Relaxed structures: Pt2Ge on AlGaSb2(001)

The contact is strained to fit the semiconductor's face, in one or more orientations, and the learned potential PET-MAD chose the terminations. DFT then relaxed each cell, with the semiconductor's middle held.

A periodic cell with two interfaces (Al26Ga21Ge30Pt65Sb40), relaxed in r2SCAN:
182
Lattice="4.3582 8.7165 0 -8.7165 4.3582 0 1.3903 -2.0047 41.2545" pbc="T T T"
Al -2.179 2.179 0.772
Al -6.537 6.537 0.772
Al -2.179 6.537 0.772
Al 2.179 6.537 0.772
Al -2.179 10.896 0.772
Sb -4.358 2.179 2.316
Sb 0 2.179 2.316
Sb -4.358 6.537 2.316
Sb 0 6.537 2.316
Sb -4.358 10.896 2.316
Ga 0 0 3.848
Ga -4.358 4.358 3.848
Ga 0 4.358 3.848
Ga -4.358 8.716 3.848
Ga 0 8.717 3.848
Sb -6.537 4.358 5.38
Sb -2.179 4.358 5.38
Sb 2.179 4.358 5.38
Sb -2.179 8.716 5.38
Sb 2.179 8.716 5.38
Al -2.165 2.174 6.918
Al 2.164 6.532 6.887
Al -2.035 6.553 6.889
Al -6.531 6.525 6.955
Al -2.222 10.9 6.964
Sb -4.208 6.647 8.338
Sb -4.349 2.08 8.467
Sb -0.042 2.066 8.525
Sb -4.455 10.881 8.467
Sb 0.08 6.446 8.554
Ga -3.96 4.378 9.742
Ga 0.365 4.207 10.097
Ga 0.502 8.556 10.138
Ga -4.643 8.7 10.052
Ga 3.83 8.576 10.158
Sb -6.293 5.3 10.864
Pt -0.201 10.499 11.503
Pt 2.31 3.554 11.593
Sb -1.965 6.298 11.788
Sb -2.829 10.02 11.778
Pt 2.142 8.642 12.029
Pt -3.994 4.457 12.214
Pt -8.005 3.864 12.341
Sb 2.055 6.079 12.616
Pt -0.152 4.444 12.65
Al 0.688 1.967 12.893
Sb -2.164 2.57 12.873
Al -4.581 6.786 12.942
Al -0.4 9.135 13.395
Al -5.814 3.307 13.659
Pt -2.645 8.165 13.903
Al -0.79 6.364 14.35
Al 3.535 8.317 14.313
Ge -4.815 9.323 14.363
Pt 2.214 3.178 14.528
Pt 1.191 7.921 14.741
Pt -4.665 5.227 14.89
Pt -7.486 4.977 15.013
Ge -0.021 3.97 15.279
Pt -1.528 1.948 15.503
Pt -1.106 10.127 15.578
Ge -3.68 3.15 15.721
Pt 3.215 6.389 16.128
Ge -3.167 11.489 16.101
Pt -2.067 5.228 16.167
Ge -2.44 7.696 16.447
Pt 0.5 6.005 16.71
Ge -5.695 6.695 16.658
Ge 1.016 8.576 17.068
Ge 0.307 1.135 17.265
Pt -4.312 4.637 17.67
Ge -5.587 2.575 18.223
Pt -4.048 7.51 18.312
Pt -1.102 8.831 18.252
Ge -4.651 9.872 18.294
Pt -1.836 1.275 18.43
Pt -7.872 3.356 18.588
Pt 1.759 2.408 18.744
Ge 0.772 4.668 18.7
Pt 2.116 7.076 18.748
Ge -2.428 3.605 18.904
Pt -1.685 6.021 18.851
Pt -4.068 1.989 20.144
Pt -5.717 4.506 20.056
Pt 2.838 4.601 20.278
Pt -3.022 9.604 20.262
Pt -0.404 3.004 20.386
Ge -4.676 6.708 20.634
Ge -1.366 7.757 20.59
Ge 1.861 8.86 20.609
Ge 0.709 0.818 20.725
Pt 0.364 5.958 20.8
Pt 3.765 7.337 20.935
Pt -3.038 4.807 21.04
Pt -2.186 2.079 22.376
Ge -4.451 3.065 22.355
Pt -1.086 9.454 22.4
Ge -0.868 4.209 22.535
Ge 2.258 5.455 22.53
Pt -4.344 8.252 22.563
Ge -3.271 10.614 22.579
Pt 1.347 3.23 22.798
Pt -5.253 5.368 22.761
Pt -1.582 6.547 22.81
Pt 1.344 7.733 22.759
Pt 0.707 -0.012 23.022
Pt -5.939 2.929 24.4
Pt 3.704 6.19 24.444
Ge -3.6 6.462 24.405
Ge 2.968 8.554 24.518
Pt -3.525 1.103 24.598
Pt -2.306 4.349 24.641
Ge 1.992 1.366 24.74
Pt -0.393 2.076 24.69
Ge -0.326 7.661 24.782
Pt -2.567 8.678 24.799
Pt 0.704 5.32 24.861
Pt 3.128 3.521 25.139
Ge -3.974 3.12 25.928
Ge -3.152 10.71 26.178
Ge -0.677 3.886 26.412
Pt -6.086 4.391 26.724
Al 0.173 0.716 26.777
Ge 2.09 4.954 26.943
Pt -3.235 5.621 26.948
Pt 3.256 7.277 26.964
Al 1.313 9.285 26.969
Pt 0.325 7.015 27.122
Ge -2.066 7.842 27.176
Al -5.331 6.802 27.4
Pt -1.393 2.096 28.09
Pt -3.997 2.817 28.332
Pt -3.244 9.773 28.498
Pt 1.389 1.625 28.742
Pt 0.181 4.336 28.677
Sb -6.442 3.348 29.137
Al -2.383 4.621 29.146
Pt 1.853 8.355 29.24
Pt 2.902 4.08 29.286
Pt -3.239 7.007 29.377
Ge 3.458 6.474 29.518
Ga -0.099 6.689 29.538
Al -5.39 6.175 30.348
Sb -0.63 1.361 30.534
Sb -4.126 1.233 30.603
Pt -4.183 4.069 30.935
Sb -2.503 9.025 31.079
Pt 1.654 0.21 31.344
Pt -1.391 3.856 31.287
Sb 1.24 4.25 31.416
Pt -1.318 6.744 31.652
Pt 3.369 7.65 31.696
Ga 1.234 6.693 32.44
Ga -3.324 5.707 32.534
Ga -7.255 2.614 32.781
Ga -3.012 2.563 32.773
Ga 1.458 1.985 33.006
Sb -0.733 6.719 34.288
Sb 3.576 6.749 34.272
Sb -0.816 2.348 34.367
Sb -5.119 2.353 34.38
Sb -5.032 6.7 34.364
Al -0.789 0.174 35.875
Al -5.147 4.533 35.875
Al -0.789 4.533 35.875
Al 3.569 4.533 35.875
Al -0.789 8.891 35.875
Sb 1.39 0.174 37.419
Sb -2.968 4.533 37.419
Sb 1.39 4.533 37.419
Sb -2.968 8.891 37.419
Sb 1.39 8.891 37.419
Ga -2.968 2.354 38.951
Ga 1.39 2.354 38.951
Ga -2.968 6.712 38.951
Ga 1.39 6.712 38.951
Ga -2.968 11.07 38.951
Sb -5.147 2.354 40.482
Sb -0.789 2.354 40.482
Sb -5.147 6.712 40.482
Sb -0.789 6.712 40.482
Sb 3.569 6.712 40.482

A periodic cell with two interfaces (Al31Ga24Ge39Pt80Sb49), relaxed in r2SCAN:
223
Lattice="4.3582 8.7165 0 -8.7165 8.7165 0 -2.0013 -0.223 41.8423" pbc="T T T"
Al -2.179 2.179 0.772
Al -6.537 6.537 0.772
Al -2.179 6.537 0.772
Al 2.179 6.537 0.772
Al -6.537 10.896 0.772
Al -2.179 10.896 0.772
Sb 0 2.179 2.316
Sb -4.358 6.537 2.316
Sb 0 6.537 2.316
Sb -4.358 10.896 2.316
Sb 0 10.896 2.316
Sb -4.358 15.254 2.316
Ga -4.358 4.358 3.848
Ga 0 4.358 3.848
Ga -8.716 8.716 3.848
Ga -4.358 8.716 3.848
Ga 0 8.716 3.848
Ga -4.358 13.075 3.848
Sb -2.179 4.358 5.38
Sb -6.537 8.716 5.38
Sb -2.179 8.716 5.38
Sb 2.179 8.716 5.38
Sb -6.537 13.075 5.38
Sb -2.179 13.075 5.38
Al -2.141 2.165 6.908
Al -2.119 6.544 6.893
Al 2.181 6.565 6.917
Al -6.503 10.869 6.9
Al -6.519 6.524 6.95
Al -2.066 10.91 6.951
Sb 0.025 2.234 8.439
Sb -4.303 10.66 8.383
Sb -4.27 6.552 8.462
Sb 0.008 6.725 8.479
Sb -4.375 15.345 8.49
Sb 0.123 10.769 8.555
Sb -5.455 12.934 9.706
Ga -0.458 4.504 9.839
Ga -3.911 8.614 10.126
Ga -8.808 8.828 10.135
Sb -3.883 4.369 10.299
Ga -0.368 8.707 10.361
Sb -2.264 11.984 11.487
Sb 2.281 6.423 11.667
Sb -6.869 6.701 11.738
Sb -1.797 1.801 11.79
Sb -6.875 9.976 11.822
Pt -1.715 4.515 11.909
Pt -2.241 9.201 11.893
Pt -4.756 12.955 12.223
Pt -4.842 8.184 12.445
Ga -2.781 6.691 12.575
Pt -0.159 6.97 12.604
Pt 0.314 9.644 12.733
Pt -4.615 16.912 12.74
Ga -4.223 10.575 12.935
Pt 0.202 2.78 13.332
Pt -2.158 13.627 13.672
Ge -0.524 11.629 13.86
Al -6.468 12.747 14.01
Al -0.501 5.091 14.132
Al -4.368 14.766 14.09
Al 1.808 7.652 14.234
Al -1.397 8.654 14.35
Pt -1.931 1.317 14.602
Pt -2.786 4.041 14.611
Ge -5.231 7.013 14.692
Al -8.116 9.468 14.734
Pt -4.22 12.104 14.943
Pt -3.865 9.207 15.005
Pt -2.775 6.712 15.176
Pt -6.125 14.542 15.786
Pt 0.015 7.006 15.879
Pt 0.724 3.699 16.019
Pt -1.585 10.665 15.951
Pt -6.456 5.593 16.338
Pt -6.582 8.473 16.31
Ge 0.63 9.457 16.292
Ge -5.914 10.887 16.297
Ge -4.526 4.003 16.369
Ge -1.576 4.919 16.683
Ge -0.987 1.569 16.89
Ge -4.224 15.53 16.981
Ge -2.849 8.591 17.128
Ge -3.297 12.127 17.228
Pt -1.793 6.743 18.375
Ge 0.52 7.452 18.425
Ge -7.217 12.879 18.382
Pt -0.841 3.393 18.49
Pt -8.684 8.725 18.494
Pt -3.523 4.451 18.553
Pt 1.628 9.62 18.628
Pt -5.244 11.503 18.687
Pt -6.085 15.035 18.654
Ge -5.501 5.838 18.822
Ge -6.369 9.312 18.835
Pt -2.514 10.391 18.814
Pt -4.367 7.978 18.907
Pt -3.479 13.958 18.851
Ge -0.21 11.055 19.29
Pt 0.193 5.504 20.163
Pt -7.715 10.887 20.287
Pt -0.739 8.783 20.351
Pt -6.943 7.37 20.524
Ge -2.172 5.295 20.62
Pt -1.668 12.588 20.634
Ge -1.049 0.93 20.692
Pt -2.576 2.869 20.756
Ge -3.88 11.687 20.792
Ge -4.73 15.074 20.8
Ge -3.052 8.494 20.901
Pt 1.765 7.779 21.073
Pt -6.107 13.012 21.102
Pt -4.415 6.132 21.196
Pt -5.333 9.597 21.267
Pt -0.366 3.509 22.411
Pt -1.243 6.851 22.416
Ge 0.953 5.636 22.606
Pt -8.172 8.915 22.58
Pt -2.074 10.405 22.561
Pt -2.823 14.107 22.736
Ge -0.006 9.083 22.775
Ge -6.922 11.116 22.798
Ge -6.02 7.575 22.888
Pt -2.138 1.269 23.01
Pt -2.928 4.563 23.023
Ge -0.84 12.534 22.994
Pt -4.532 11.685 23.148
Pt -5.518 15.101 23.113
Pt -3.656 8.111 23.235
Pt 1.241 7.8 24.61
Ge -9.525 8.48 24.723
Pt -5.702 9.516 24.688
Ge -1.563 3.189 24.763
Pt -0.34 5.332 24.798
Pt -4.819 5.871 24.76
Ge -2.449 6.507 24.828
Ge -3.346 10.127 24.94
Pt -6.483 12.82 24.861
Ge -4.204 13.735 24.881
Pt -1.38 8.745 25.04
Pt 0.462 11.276 25.024
Pt -7.432 7.218 25.055
Pt -8.278 10.543 25.075
Pt -2.239 12.306 25.094
Ge 1.599 5.954 26.277
Ge -5.316 7.764 26.345
Ge 0.5 9.352 26.534
Pt -4.693 11.55 26.602
Ge -4.854 4.21 26.789
Ge -7.076 11.494 27.015
Pt -3.406 6.332 27.227
Pt 2.665 8.096 27.169
Al -0.852 1.709 27.349
Pt -2.516 3.598 27.326
Al -0.978 5.559 27.285
Pt -4.515 14.473 27.256
Al -7.832 7.995 27.416
Pt -3.317 9.239 27.394
Pt -1.024 8.028 28.131
Pt -2.558 12.277 28.052
Pt 0.036 3.657 28.662
Pt 1.06 6.268 28.654
Pt -5.546 7.755 28.818
Al -5.097 10.261 28.754
Pt 1.205 9.75 28.934
Ge -7.037 5.825 29.024
Al -1.339 10.43 29.008
Pt -7.53 9.815 29.06
Ge -3.146 7.367 29.452
Ge -9.766 8.434 29.587
Al -2.441 3.34 29.697
Pt -5.174 14.668 29.93
Ge -4.283 12.372 30.051
Al -6.972 12.827 30.337
Pt -1.547 8.837 30.949
Sb -0.086 6.573 30.965
Pt -2.074 13.017 30.956
Pt -0.759 4.035 31.349
Sb -5.323 6.703 31.43
Pt -5.812 10.812 31.446
Sb 0.723 10.066 31.533
Sb -8.48 10.35 31.503
Pt -3.733 3.906 31.651
Pt -2.67 6.386 31.716
Sb -3.112 10.615 32.048
Sb -6.245 15.034 32.275
Ga -6.17 8.838 33.102
Ga -6.309 12.475 33.3
Ga 2.361 8.726 33.419
Ga -2.051 12.776 33.397
Ga -2.074 4.662 33.451
Ga -2.065 8.028 33.464
Sb -8.398 8.537 34.825
Sb -4.232 4.125 34.936
Sb 0.179 4.122 34.867
Sb 0.14 8.482 34.948
Sb -4.202 12.867 34.946
Sb -4.225 8.509 34.956
Al -4.18 6.314 36.462
Al 0.178 6.314 36.462
Al -8.539 10.673 36.462
Al -4.18 10.673 36.462
Al 0.178 10.673 36.462
Al -4.18 15.031 36.462
Sb -2.001 1.956 38.007
Sb -6.359 6.314 38.007
Sb -2.001 6.314 38.007
Sb -6.359 10.673 38.007
Sb -2.001 10.673 38.007
Sb -6.359 15.031 38.007
Ga -2.001 4.135 39.538
Ga -6.359 8.493 39.538
Ga -2.001 8.493 39.538
Ga 2.357 8.493 39.538
Ga -6.359 12.852 39.538
Ga -2.001 12.852 39.538
Sb -4.18 4.135 41.07
Sb 0.178 4.135 41.07
Sb -8.539 8.493 41.07
Sb -4.18 8.493 41.07
Sb 0.178 8.493 41.07
Sb -4.18 12.852 41.07
